Relaxed point defects in DyH2I (R-3m)

Each is one defect in a periodic cell, named by the atoms that it adds and removes. Nearby atoms may have rearranged, and its site needn't be the most stable one. Unless it was free, the lattice is the bulk crystal's, which may come from another functional.

I in place of one Dy atom (Dy13H28I15, charge +1, atomic moments summing to 0.8 μB), loosely relaxed in r2SCAN+rVV10:
56
Lattice="-9.586 -3.3207 0 -7.6688 6.6414 0 -1.9172 -1.1069 -11.0043" pbc="T T T"
I -9.611 3.189 -9.356
I -9.526 -3.303 -9.314
I -7.678 -0.001 -9.274
I -3.885 0.039 -9.252
I -15.33 0.003 -9.242
I -11.534 -0.03 -9.246
I -13.345 3.36 -9.15
Dy -9.6 -1.155 -7.099
Dy -15.338 2.219 -7.092
Dy -7.714 2.19 -7.086
I -9.629 5.417 -7.123
Dy -13.483 -1.104 -7.039
Dy -5.857 -0.982 -7.039
H -9.56 1 -7.035
H -5.835 1.179 -6.981
Dy -11.458 2.05 -7.046
H -7.62 -2.213 -6.867
H -7.55 4.37 -6.943
H -11.539 -2.025 -6.85
H -13.416 1.143 -6.832
H -11.139 4.738 -6.673
H -9.412 -3.266 -6.123
H -11.478 0.046 -6.119
H -7.667 0.008 -6.139
H -9.628 2.909 -6.056
H -5.754 3.354 -6.112
H -13.143 3.498 -6.133
H -4.182 0.176 -6.043
H -9.457 5.356 -5.329
H -9.574 -1.132 -4.866
H -15.268 2.28 -4.876
H -13.466 -1.077 -4.82
H -5.83 -1.072 -4.822
H -11.526 2.146 -4.821
H -7.695 2.183 -4.841
H -11.441 4.474 -4.311
H -7.761 4.482 -4.278
H -11.531 -2.326 -4.217
H -9.621 1.044 -4.083
H -5.809 1.139 -4.055
H -7.647 -2.196 -4.02
H -13.44 1.108 -4.031
Dy -9.501 -3.249 -3.931
Dy -11.542 -0.021 -3.916
Dy -7.684 0 -3.897
Dy -3.957 0.076 -3.898
Dy -9.597 3.182 -3.922
Dy -13.397 3.332 -3.938
Dy -5.769 3.349 -3.918
I -9.608 5.519 -1.881
I -9.627 -1.098 -1.75
I -15.356 2.206 -1.767
I -11.53 2.207 -1.755
I -7.68 2.213 -1.754
I -5.766 -1.112 -1.746
I -3.861 2.229 -1.738

I in place of one Dy atom (Dy13H28I15, charge -1, atomic moments summing to 0.6 μB), loosely relaxed in r2SCAN+rVV10:
56
Lattice="-9.586 -3.3207 0 -7.6688 6.6414 0 -1.9172 -1.1069 -11.0043" pbc="T T T"
I -7.677 0.009 -9.393
I -15.346 0.029 -9.333
I -11.526 -0.03 -9.309
I -13.4 3.33 -9.343
I -9.633 -3.328 -9.194
I -3.809 -0.017 -9.222
I -9.582 3.374 -9.224
H -7.637 -2.135 -7.178
Dy -5.785 -1.087 -7.169
H -9.526 1.056 -7.22
H -5.852 1.106 -7.182
Dy -11.463 2.168 -7.157
Dy -7.663 2.214 -7.163
Dy -15.31 2.272 -7.158
Dy -13.496 -1.132 -7.147
Dy -9.569 -1.073 -7.147
H -13.411 1.097 -6.922
H -11.844 4.232 -6.787
H -7.304 4.251 -6.76
H -11.518 -1.776 -6.683
H -7.677 0.01 -6.171
H -13.64 3.356 -6.156
H -9.046 -3.007 -6.061
H -11.248 0.258 -6.132
H -4.401 0.31 -6.071
H -9.583 2.654 -6.052
H -5.64 3.08 -6.145
I -9.599 5.518 -5.976
H -13.396 -1.063 -4.911
H -9.552 -1.073 -4.886
H -5.815 -1.096 -4.898
H -15.303 2.167 -4.905
H -11.559 2.217 -4.894
H -7.647 2.176 -4.894
H -9.562 5.559 -4.22
H -11.504 -2.215 -4.057
H -7.607 -2.19 -4.11
H -9.599 1.033 -4.117
H -13.426 1.096 -4.102
H -5.813 1.143 -4.127
H -11.539 4.424 -4.053
H -7.667 4.408 -4.064
Dy -9.428 -3.236 -4.001
Dy -11.516 -0.032 -4.019
Dy -7.667 0.002 -3.964
Dy -3.987 0.079 -4.005
Dy -9.6 3.14 -4.005
Dy -13.394 3.316 -4.002
Dy -5.763 3.345 -4.006
I -9.594 5.523 -1.947
I -9.594 -1.106 -1.794
I -5.76 -1.116 -1.798
I -15.32 2.213 -1.797
I -11.516 2.169 -1.809
I -7.667 2.21 -1.799
I -3.872 2.22 -1.809

I in place of one Dy atom (Dy13H28I15, charge -3, atomic moments summing to 0.7 μB), loosely relaxed in r2SCAN+rVV10:
56
Lattice="-9.586 -3.3207 0 -7.6688 6.6414 0 -1.9172 -1.1069 -11.0043" pbc="T T T"
I -7.647 0.001 -9.453
I -9.608 -3.307 -9.263
I -15.339 0.041 -9.336
I -11.529 -0.03 -9.324
I -3.821 -0.013 -9.254
I -13.387 3.319 -9.317
I -9.555 3.357 -9.258
H -7.625 -2.109 -7.261
H -9.498 1.044 -7.311
H -5.856 1.096 -7.263
Dy -13.525 -1.167 -7.152
Dy -9.555 -1.07 -7.175
Dy -5.778 -1.089 -7.182
Dy -11.415 2.165 -7.162
Dy -7.668 2.196 -7.187
Dy -15.322 2.309 -7.155
H -13.388 1.087 -6.913
H -11.891 4.201 -6.773
H -11.51 -1.684 -6.659
H -7.246 4.207 -6.739
H -7.672 0.013 -6.186
H -8.999 -2.975 -6.051
H -11.159 0.322 -6.13
H -4.42 0.306 -6.052
H -5.612 3.022 -6.143
H -13.732 3.353 -6.147
I -9.578 5.539 -6.107
H -9.591 2.643 -6.049
H -5.815 -1.156 -4.916
H -13.33 -1.063 -4.934
H -9.596 -1.062 -4.909
H -15.355 2.1 -4.919
H -7.628 2.198 -4.913
H -11.623 2.286 -4.932
H -5.772 1.102 -4.155
Dy -9.563 -3.307 -4.064
H -7.677 -2.219 -4.127
Dy -11.506 -0.022 -4.072
Dy -3.857 0.006 -4.053
H -13.439 1.1 -4.112
H -9.598 1.096 -4.147
Dy -9.597 3.291 -4.069
H -11.504 -2.232 -3.993
Dy -7.674 -0.002 -4.003
Dy -13.421 3.327 -4.044
Dy -5.775 3.326 -4.039
H -11.519 4.439 -4.005
H -7.699 4.415 -3.992
H -9.568 5.522 -3.583
I -11.515 2.184 -1.857
I -3.874 2.207 -1.856
I -9.608 -1.101 -1.841
I -5.764 -1.109 -1.842
I -15.344 2.219 -1.838
I -7.691 2.203 -1.846
I -9.614 5.531 -1.389

H in place of one Dy atom (Dy13H29I14, charge -2), loosely relaxed in r2SCAN+rVV10:
56
Lattice="-9.586 -3.3207 0 -7.6688 6.6414 0 -1.9172 -1.1069 -11.0043" pbc="T T T"
I -15.308 0.044 -9.293
I -11.481 -0.004 -9.276
I -7.621 0.007 -9.329
I -13.345 3.352 -9.262
I -9.554 -3.315 -9.245
I -3.776 0.01 -9.23
I -9.544 3.356 -9.244
Dy -13.423 -1.142 -7.122
Dy -9.564 -1.138 -7.137
Dy -5.687 -1.053 -7.127
H -9.507 1.057 -7.109
H -5.785 1.142 -7.092
Dy -11.408 2.221 -7.113
Dy -15.33 2.259 -7.12
Dy -7.675 2.251 -7.149
H -7.582 -2.149 -7.03
H -13.359 1.123 -6.957
H -11.48 -1.953 -6.676
H -7.436 4.333 -6.728
H -11.508 4.416 -6.622
H -9.285 -3.157 -6.1
H -7.628 0.02 -6.149
H -11.345 0.21 -6.133
H -4.126 0.198 -6.079
H -9.551 2.957 -6.084
H -5.585 3.225 -6.134
H -13.487 3.319 -6.137
H -10.397 5.04 -5.819
H -9.799 5.39 -5.312
H -13.372 -1.073 -4.871
H -9.57 -1.092 -4.874
H -5.783 -1.111 -4.869
H -15.337 2.201 -4.869
H -7.639 2.199 -4.874
H -11.545 2.254 -4.861
H -7.771 4.486 -4.153
H -11.502 -2.312 -4.129
H -7.653 -2.198 -4.091
H -13.433 1.112 -4.101
H -9.609 1.095 -4.131
H -5.765 1.123 -4.119
Dy -9.497 -3.257 -4
Dy -11.52 -0.027 -4.017
Dy -7.666 0.023 -3.98
Dy -3.907 0.031 -3.993
Dy -13.4 3.329 -3.985
Dy -9.619 3.262 -4.006
Dy -5.774 3.355 -4.012
H -11.519 4.444 -4.01
I -9.602 5.54 -1.862
I -9.604 -1.092 -1.805
I -5.773 -1.101 -1.79
I -15.344 2.218 -1.804
I -11.518 2.187 -1.801
I -7.684 2.228 -1.819
I -3.87 2.214 -1.816

H in place of one Dy atom (Dy13H29I14, charge -1, atomic moments summing to 0.6 μB), loosely relaxed in r2SCAN+rVV10:
56
Lattice="-9.586 -3.3207 0 -7.6688 6.6414 0 -1.9172 -1.1069 -11.0043" pbc="T T T"
I -9.593 -3.325 -9.253
I -15.317 0.017 -9.288
I -11.487 0.008 -9.278
I -7.647 0.006 -9.306
I -13.383 3.356 -9.274
I -3.794 0.013 -9.229
I -9.566 3.366 -9.243
Dy -9.578 -1.156 -7.128
Dy -13.394 -1.121 -7.11
Dy -5.694 -1.061 -7.118
Dy -15.354 2.24 -7.118
Dy -11.44 2.236 -7.108
Dy -7.682 2.246 -7.132
H -7.606 -2.169 -7.007
H -9.553 1.042 -7.034
H -5.796 1.144 -7.028
H -13.404 1.129 -6.945
H -11.494 -2.004 -6.713
H -7.492 4.333 -6.744
H -11.535 4.409 -6.639
H -7.638 0.012 -6.159
H -11.472 0.15 -6.153
H -13.479 3.313 -6.157
H -9.307 -3.174 -6.101
H -4.125 0.203 -6.099
H -9.56 2.955 -6.096
H -5.635 3.253 -6.149
H -10.335 5.078 -5.819
H -9.734 5.425 -5.334
H -13.395 -1.066 -4.875
H -9.557 -1.084 -4.881
H -5.767 -1.099 -4.879
H -15.306 2.214 -4.877
H -11.518 2.224 -4.87
H -7.63 2.197 -4.884
H -11.487 -2.293 -4.154
H -7.732 4.484 -4.168
H -7.629 -2.191 -4.089
H -13.415 1.113 -4.096
H -9.588 1.094 -4.115
H -5.754 1.129 -4.107
Dy -9.48 -3.25 -3.984
Dy -11.506 -0.013 -3.996
Dy -7.651 0.023 -3.97
Dy -3.892 0.038 -4.001
Dy -13.387 3.33 -3.977
Dy -9.595 3.26 -4.006
Dy -5.751 3.352 -3.991
H -11.498 4.44 -4.05
I -9.576 5.545 -1.892
I -9.582 -1.089 -1.799
I -5.743 -1.101 -1.795
I -15.324 2.226 -1.799
I -11.495 2.198 -1.803
I -7.665 2.236 -1.814
I -3.837 2.215 -1.814

Dy in place of one I atom (Dy15H28I13, charge +2), loosely relaxed in r2SCAN+rVV10:
56
Lattice="-9.586 -3.3207 0 -7.6688 6.6414 0 -1.9172 -1.1069 -11.0043" pbc="T T T"
I -13.385 3.395 -9.448
I -9.597 3.375 -9.445
I -9.554 -3.282 -9.275
I -15.314 0.035 -9.258
I -11.492 0.032 -9.255
I -7.664 0.04 -9.258
I -3.826 0.112 -9.308
Dy -9.581 -1.093 -7.098
Dy -5.754 -1.093 -7.107
Dy -13.404 -1.037 -7.063
Dy -15.361 2.218 -7.102
Dy -11.487 2.242 -7.13
Dy -7.636 2.213 -7.1
H -11.486 4.458 -7.093
Dy -9.568 5.545 -7.142
H -11.499 -2.203 -6.981
H -7.638 -2.205 -6.971
H -9.567 1.15 -6.978
H -7.664 4.431 -6.994
H -5.714 1.128 -6.949
H -13.398 1.167 -6.946
H -9.569 -3.331 -6.189
H -3.817 -0.006 -6.21
H -13.38 3.348 -6.208
H -9.588 3.347 -6.212
H -11.487 0.003 -6.145
H -7.653 0.01 -6.142
H -5.741 3.341 -6.146
H -13.426 -1.121 -4.851
H -9.596 -1.138 -4.865
H -5.783 -1.142 -4.895
H -15.338 2.188 -4.893
H -11.525 2.171 -4.909
H -7.669 2.184 -4.891
H -9.592 5.511 -4.892
H -11.515 -2.241 -4.09
H -9.587 1.054 -4.063
H -5.764 1.064 -4.053
H -11.524 4.387 -4.141
H -7.68 4.382 -4.104
Dy -9.627 -3.38 -3.987
H -7.685 -2.246 -4.032
Dy -3.798 -0.054 -4.001
H -13.441 1.046 -4
Dy -13.44 3.284 -3.956
Dy -9.594 3.335 -3.971
Dy -11.489 -0.026 -3.927
Dy -7.655 -0.039 -3.926
Dy -5.774 3.267 -3.928
I -11.499 2.227 -1.77
I -7.724 2.209 -1.762
I -9.653 -1.309 -1.664
I -5.658 -1.172 -1.743
I -3.755 2.029 -1.665
I -15.419 2.131 -1.75
Dy -1.972 -0.653 -0.676

Dy in place of one I atom (Dy15H28I13, charge +4), loosely relaxed in r2SCAN+rVV10:
56
Lattice="-9.586 -3.3207 0 -7.6688 6.6414 0 -1.9172 -1.1069 -11.0043" pbc="T T T"
Dy -5.663 -1.149 -10.979
I -7.7 0.01 -9.378
I -9.535 -3.366 -9.277
I -15.282 -0.012 -9.283
I -11.451 -0.041 -9.284
I -3.652 0.028 -9.313
I -13.345 3.159 -9.33
I -9.525 3.312 -9.281
H -7.605 -2.222 -7.072
Dy -9.577 -1.176 -7.119
Dy -13.388 -1.066 -7.109
Dy -5.715 -1.147 -7.097
H -5.697 1.068 -7.063
Dy -15.316 2.185 -7.1
Dy -11.392 2.151 -7.111
Dy -7.602 2.206 -7.119
Dy -9.494 5.465 -7.084
H -13.356 1.124 -6.979
H -9.482 1.054 -7.021
H -11.456 4.415 -6.961
H -11.482 -2.257 -6.893
H -7.6 4.394 -6.852
H -3.847 0.003 -6.251
H -9.498 -3.328 -6.184
H -11.437 0.002 -6.177
H -7.6 -0.027 -6.197
H -13.395 3.311 -6.201
H -9.537 3.265 -6.198
H -5.681 3.283 -6.165
H -9.592 -1.15 -4.901
H -13.35 -1.142 -4.883
H -5.694 -1.136 -4.899
H -15.326 2.173 -4.889
H -11.491 2.213 -4.901
H -7.653 2.222 -4.904
H -9.589 5.512 -4.865
H -7.602 -2.208 -4.16
H -9.58 1.082 -4.219
Dy -3.871 0.03 -4.128
H -13.408 1.047 -4.086
H -5.756 1.11 -4.143
Dy -9.479 -3.285 -4.002
Dy -11.45 -0.028 -3.977
Dy -7.677 0.024 -3.997
Dy -9.577 3.245 -4.023
Dy -13.366 3.251 -3.988
Dy -5.807 3.358 -3.961
H -11.437 4.458 -3.952
H -7.732 4.459 -3.999
H -11.493 -2.329 -3.901
I -9.563 -1.16 -1.785
I -5.758 -1.158 -1.778
I -15.367 2.228 -1.779
I -11.456 2.225 -1.791
I -7.719 2.232 -1.803
I -3.815 2.261 -1.765

Dy in place of one I atom (Dy15H28I13, charge -2), relaxed in r2SCAN+rVV10:
56
Lattice="-9.586 -3.3207 0 -7.6688 6.6414 0 -1.9172 -1.1069 -11.0043" pbc="T T T"
I -9.588 3.33 -9.367
I -9.541 -3.289 -9.279
I -15.313 0.021 -9.259
I -11.49 0.02 -9.254
I -7.636 0.016 -9.264
I -3.826 0.023 -9.347
I -13.406 3.347 -9.312
Dy -13.416 -1.11 -7.054
Dy -9.566 -1.096 -7.065
H -9.555 1.126 -7.052
H -5.722 1.127 -7.056
Dy -15.339 2.224 -7.05
Dy -7.654 2.206 -7.066
H -11.478 4.444 -7.115
H -7.653 4.435 -7.053
Dy -9.584 5.536 -7.139
H -11.478 -2.207 -7.028
H -7.612 -2.2 -6.981
Dy -5.671 -1.062 -7.035
H -13.396 1.137 -6.976
Dy -11.455 2.259 -7.046
H -9.562 3.351 -6.274
H -9.552 -3.329 -6.178
H -11.477 -0.007 -6.165
H -3.789 0.007 -6.242
H -13.413 3.321 -6.168
H -7.674 -0.007 -6.148
H -5.743 3.321 -6.142
H -13.433 -1.067 -4.871
H -9.634 -1.1 -4.888
H -15.293 2.235 -4.871
H -7.63 2.172 -4.876
H -11.537 2.323 -4.859
H -9.587 5.53 -4.944
H -5.663 -1.154 -4.84
H -11.537 -2.207 -4.079
H -7.662 -2.184 -4.056
Dy -9.572 3.279 -4.102
H -7.656 4.396 -4.091
Dy -9.692 -3.383 -3.978
Dy -11.487 -0.033 -3.987
Dy -7.675 0.039 -3.951
Dy -3.85 0.015 -4.038
H -13.421 1.101 -4.014
H -9.595 1.059 -4.026
Dy -13.464 3.318 -3.973
H -5.803 1.117 -3.927
Dy -5.741 3.29 -3.934
H -11.159 4.585 -3.397
I -9.603 -1.165 -1.776
I -15.399 2.22 -1.767
I -5.688 -1.085 -1.66
I -11.525 2.205 -1.693
I -3.792 2.165 -1.732
I -7.755 2.324 -1.711
Dy -10.232 4.994 -1.401

Dy in place of one I atom (Dy15H28I13, charge +3, atomic moments summing to 0.5 μB), loosely relaxed in r2SCAN+rVV10:
56
Lattice="-9.586 -3.3207 0 -7.6688 6.6414 0 -1.9172 -1.1069 -11.0043" pbc="T T T"
I -7.549 -0.07 -9.433
I -9.497 -3.377 -9.266
I -15.264 -0.03 -9.268
I -11.404 -0.045 -9.275
I -3.646 0.035 -9.312
I -13.343 3.153 -9.321
I -9.488 3.282 -9.288
Dy -9.535 -1.175 -7.13
Dy -13.366 -1.077 -7.09
Dy -5.695 -1.147 -7.089
Dy -15.311 2.17 -7.085
Dy -11.385 2.155 -7.109
Dy -7.584 2.174 -7.128
Dy -9.498 5.47 -7.09
H -7.587 -2.236 -7.036
H -13.343 1.117 -6.955
H -9.475 1.055 -7.019
H -5.669 1.064 -7.017
H -11.445 4.401 -7.02
H -11.45 -2.252 -6.939
H -7.601 4.378 -6.872
H -9.511 -3.336 -6.164
H -11.431 -0.003 -6.171
H -7.605 -0.022 -6.205
H -3.788 -0.032 -6.217
H -13.381 3.316 -6.192
H -9.546 3.282 -6.17
H -5.687 3.29 -6.162
H -13.396 -1.12 -4.874
H -9.599 -1.13 -4.905
H -5.745 -1.109 -4.893
H -15.344 2.185 -4.882
H -11.514 2.21 -4.894
H -7.662 2.219 -4.909
H -9.588 5.525 -4.836
H -9.602 1.112 -4.181
H -7.662 -2.205 -4.116
Dy -3.858 0.024 -4.051
H -13.439 1.072 -4.064
H -5.772 1.113 -4.07
H -11.511 4.445 -4.051
Dy -9.574 -3.292 -3.963
H -11.524 -2.242 -4.011
Dy -11.48 0.004 -3.968
Dy -7.698 0.032 -3.99
Dy -13.423 3.278 -3.976
Dy -9.606 3.317 -3.968
Dy -5.818 3.345 -3.955
H -7.727 4.451 -4.042
I -9.624 -1.14 -1.778
I -5.819 -1.133 -1.765
I -15.424 2.219 -1.776
I -7.735 2.248 -1.789
I -11.503 2.265 -1.781
I -3.855 2.294 -1.746
Dy -3.413 -0.237 -0.3

Dy in place of one I atom (Dy15H28I13, charge +1, atomic moments summing to 0.7 μB), relaxed in r2SCAN+rVV10:
56
Lattice="-9.586 -3.3207 0 -7.6688 6.6414 0 -1.9172 -1.1069 -11.0043" pbc="T T T"
I -3.797 -0.006 -9.358
I -9.529 -3.323 -9.269
I -15.301 -0.002 -9.258
I -11.463 -0.004 -9.257
I -7.628 -0.005 -9.257
I -13.386 3.31 -9.339
I -9.551 3.307 -9.324
Dy -13.392 -1.092 -7.099
Dy -9.559 -1.127 -7.095
Dy -5.724 -1.114 -7.096
Dy -15.341 2.191 -7.079
Dy -11.456 2.205 -7.094
Dy -7.635 2.195 -7.093
Dy -9.555 5.515 -7.137
H -11.477 -2.225 -6.999
H -7.619 -2.224 -6.958
H -9.546 1.104 -6.953
H -5.699 1.098 -6.968
H -11.47 4.424 -7.035
H -7.64 4.413 -6.963
H -13.383 1.124 -6.941
H -3.785 -0.021 -6.27
H -9.553 -3.332 -6.167
H -11.468 -0.01 -6.158
H -7.642 0.006 -6.15
H -13.378 3.328 -6.188
H -9.57 3.327 -6.177
H -5.726 3.322 -6.159
H -13.434 -1.105 -4.891
H -9.593 -1.116 -4.877
H -5.774 -1.117 -4.89
H -15.329 2.192 -4.885
H -11.529 2.188 -4.885
H -7.658 2.212 -4.888
H -9.585 5.526 -4.895
H -11.524 -2.204 -4.102
H -9.585 1.098 -4.081
H -11.534 4.422 -4.107
H -7.67 4.416 -4.068
H -7.67 -2.22 -4.031
Dy -3.838 0.003 -4.04
H -13.423 1.073 -4.017
H -5.786 1.1 -4.034
Dy -13.434 3.304 -3.952
Dy -9.649 -3.372 -3.95
Dy -11.475 0.009 -3.946
Dy -7.676 -0.004 -3.936
Dy -5.767 3.298 -3.936
Dy -9.579 3.404 -3.945
I -15.37 2.176 -1.764
I -7.7 2.226 -1.77
I -9.626 -1.206 -1.732
I -5.674 -1.126 -1.692
I -3.781 2.146 -1.702
I -11.475 2.296 -1.747
Dy -2.588 -0.712 -0.951

Dy in place of one I atom (Dy15H28I13, charge -1, atomic moments summing to 0.8 μB), relaxed in r2SCAN+rVV10:
56
Lattice="-9.586 -3.3207 0 -7.6688 6.6414 0 -1.9172 -1.1069 -11.0043" pbc="T T T"
I -9.596 3.329 -9.365
I -9.555 -3.301 -9.274
I -15.32 0.01 -9.257
I -11.489 0.01 -9.261
I -3.836 0.024 -9.342
I -13.418 3.334 -9.305
I -7.638 0.016 -9.241
Dy -13.402 -1.097 -7.082
Dy -9.579 -1.106 -7.071
Dy -5.683 -1.101 -7.053
Dy -15.346 2.22 -7.06
Dy -7.661 2.215 -7.085
Dy -11.48 2.256 -7.066
H -11.487 4.437 -7.127
Dy -9.603 5.534 -7.138
H -11.486 -2.212 -7.033
H -7.619 -2.205 -6.978
H -13.399 1.14 -6.99
H -9.57 1.133 -7.022
H -5.717 1.118 -6.961
H -7.661 4.431 -7.022
H -9.563 3.342 -6.255
H -9.56 -3.328 -6.178
H -11.489 -0.014 -6.169
H -3.795 0.005 -6.227
H -13.414 3.323 -6.172
H -7.67 -0.004 -6.14
H -5.741 3.335 -6.148
H -13.431 -1.07 -4.89
H -9.612 -1.099 -4.887
H -15.292 2.234 -4.873
H -7.635 2.175 -4.89
H -11.518 2.327 -4.871
H -9.596 5.537 -4.93
H -5.655 -1.159 -4.849
H -11.515 -2.199 -4.093
H -7.657 -2.189 -4.065
H -9.596 1.081 -4.052
Dy -9.567 3.323 -4.067
H -7.643 4.405 -4.136
Dy -9.665 -3.362 -3.976
Dy -11.489 -0.025 -3.988
Dy -7.682 0.023 -3.955
Dy -3.782 0 -4.019
H -13.412 1.107 -4.025
H -5.78 1.106 -3.993
Dy -13.447 3.324 -3.971
Dy -5.727 3.309 -3.936
H -11.153 4.596 -3.354
I -9.6 -1.153 -1.782
I -15.401 2.211 -1.778
I -5.719 -1.088 -1.653
I -11.535 2.202 -1.683
I -3.778 2.154 -1.749
I -7.729 2.315 -1.733
Dy -10.281 5.003 -1.339

Dy in place of one H atom (Dy15H27I14, charge +2), loosely relaxed in r2SCAN+rVV10:
56
Lattice="-9.586 -3.3207 0 -7.6688 6.6414 0 -1.9172 -1.1069 -11.0043" pbc="T T T"
Dy -11.483 4.512 -10.102
I -3.802 0.467 -9.254
I -13.72 3.111 -9.29
I -9.256 3.103 -9.275
I -9.646 -3.316 -9.189
I -7.597 -0.063 -9.212
I -11.44 0.082 -9.189
I -15.33 0.032 -9.138
Dy -9.572 -1.104 -7.02
Dy -5.728 -1.127 -7.047
Dy -7.564 2.116 -6.961
Dy -15.441 2.19 -6.951
Dy -11.488 2.242 -7.049
Dy -9.606 5.529 -7.036
H -7.639 -2.228 -6.883
Dy -13.371 -0.947 -6.938
H -9.545 1.141 -6.871
H -11.511 -2.201 -6.847
H -5.642 1.099 -6.837
H -13.422 1.208 -6.831
H -7.701 4.38 -6.833
H -3.822 -0.192 -6.179
H -13.268 3.419 -6.152
H -9.735 3.405 -6.19
H -9.54 -3.305 -6.106
H -11.49 -0.002 -6.077
H -7.668 0.018 -6.085
H -5.737 3.334 -6.041
H -5.791 -1.087 -4.857
H -11.508 2.17 -4.854
H -9.568 5.552 -4.865
H -13.441 -1.136 -4.794
H -9.597 -1.124 -4.821
H -15.331 2.219 -4.792
H -7.717 2.214 -4.812
H -11.511 4.421 -4.162
H -7.661 -2.218 -4.053
H -5.807 1.125 -4.063
H -11.526 -2.235 -4.03
Dy -3.902 0.027 -3.984
H -13.439 1.082 -4.038
H -9.606 1.06 -4.048
Dy -9.605 3.241 -3.987
H -7.691 4.425 -4.045
Dy -9.55 -3.286 -3.922
Dy -11.509 -0.019 -3.862
Dy -7.68 -0.015 -3.87
Dy -13.408 3.318 -3.907
Dy -5.768 3.332 -3.823
I -9.628 5.48 -1.971
I -5.745 -1.119 -1.756
I -9.604 -1.128 -1.704
I -15.35 2.222 -1.711
I -11.517 2.202 -1.746
I -7.712 2.198 -1.724
I -3.851 2.187 -1.711

Dy in place of one H atom (Dy15H27I14, charge +4), loosely relaxed in r2SCAN+rVV10:
56
Lattice="-9.586 -3.3207 0 -7.6688 6.6414 0 -1.9172 -1.1069 -11.0043" pbc="T T T"
Dy -11.603 4.549 -10.475
I -9.609 -3.29 -9.219
I -15.357 0.007 -9.201
I -11.505 0.036 -9.213
I -7.666 0.001 -9.218
I -13.626 3.196 -9.155
I -9.469 3.237 -9.207
I -3.837 0.291 -9.108
Dy -9.595 -1.091 -7.053
Dy -5.887 -1.059 -6.966
Dy -13.421 -0.915 -6.962
Dy -15.481 2.139 -6.981
Dy -11.495 2.086 -6.973
Dy -7.558 2.136 -7
Dy -9.492 5.617 -6.989
H -7.737 4.346 -6.878
H -7.679 -2.28 -6.815
H -11.568 -2.168 -6.801
H -5.646 1.107 -6.78
H -13.465 1.229 -6.799
H -9.538 1.155 -6.809
H -9.607 -3.349 -6.164
H -3.855 -0.435 -6.196
H -9.912 3.509 -6.204
H -11.523 0.047 -6.096
H -7.632 -0.018 -6.109
H -5.764 3.34 -6.061
H -13.058 3.531 -6.142
H -9.561 -1.129 -4.864
H -7.717 2.173 -4.854
H -9.541 5.598 -4.89
H -13.441 -1.143 -4.829
H -5.809 -1.056 -4.825
H -11.474 2.115 -4.827
H -15.273 2.276 -4.841
H -11.486 4.411 -4.18
H -7.648 4.427 -4.15
H -11.496 -2.226 -4.046
H -7.603 -2.188 -3.999
Dy -3.903 0.036 -4
H -9.587 1.02 -4.011
H -13.408 1.073 -4.013
H -5.799 1.135 -4.028
Dy -9.588 3.175 -4.014
Dy -9.47 -3.246 -3.944
Dy -13.377 3.319 -3.862
Dy -11.49 -0.035 -3.799
Dy -7.653 -0.008 -3.801
Dy -5.741 3.327 -3.794
I -9.561 5.464 -2.207
I -9.584 -1.153 -1.658
I -5.681 -1.119 -1.707
I -15.336 2.209 -1.7
I -11.48 2.223 -1.712
I -7.691 2.22 -1.701
I -3.807 2.159 -1.667

Dy in place of one H atom (Dy15H27I14, charge -2), loosely relaxed in r2SCAN+rVV10:
56
Lattice="-9.586 -3.3207 0 -7.6688 6.6414 0 -1.9172 -1.1069 -11.0043" pbc="T T T"
I -13.398 -2.189 -10.077
Dy -3.834 -1.539 -9.612
I -9.726 -3.291 -9.213
I -7.53 -0.04 -9.24
I -15.462 0.195 -9.168
I -13.577 3.179 -9.249
I -9.414 3.201 -9.227
I -11.326 0.196 -9.149
Dy -13.412 -1.207 -7.135
H -5.688 1.06 -7.057
H -7.697 -2.268 -7
Dy -9.547 -1.103 -7.03
Dy -11.497 2.222 -6.958
Dy -7.585 2.181 -6.981
H -11.472 -2.21 -6.915
Dy -5.774 -1.196 -6.893
H -13.425 1.073 -6.85
H -9.504 1.114 -6.893
Dy -15.436 2.206 -6.936
H -7.66 4.358 -6.912
Dy -9.557 5.465 -6.861
H -3.833 -0.07 -6.153
H -9.567 -3.325 -6.089
H -11.427 0 -6.128
H -7.625 -0.011 -6.108
H -13.378 3.299 -6.103
H -9.658 3.302 -6.108
H -5.755 3.257 -6.118
H -13.403 -1.149 -4.915
H -9.583 -1.133 -4.859
H -15.392 2.163 -4.776
H -11.526 2.166 -4.789
H -7.676 2.23 -4.819
H -5.722 -1.164 -4.737
H -9.637 5.485 -4.696
H -13.456 1.08 -4.07
H -9.598 1.073 -4.077
H -5.776 1.061 -4.076
H -11.514 -2.28 -4.038
H -7.66 -2.268 -3.975
Dy -11.519 -0.057 -3.973
Dy -7.648 -0.071 -3.959
Dy -5.803 3.287 -3.957
Dy -9.552 -3.392 -3.928
Dy -3.862 -0.082 -3.936
Dy -13.39 3.316 -3.91
Dy -9.62 3.308 -3.937
H -7.714 4.394 -3.863
H -11.516 4.384 -3.809
I -9.537 -1.128 -1.881
I -3.925 2.18 -1.881
I -5.761 -1.142 -1.684
I -11.518 2.092 -1.699
I -15.336 2.166 -1.704
I -7.688 2.16 -1.737
I -9.602 5.51 -1.649
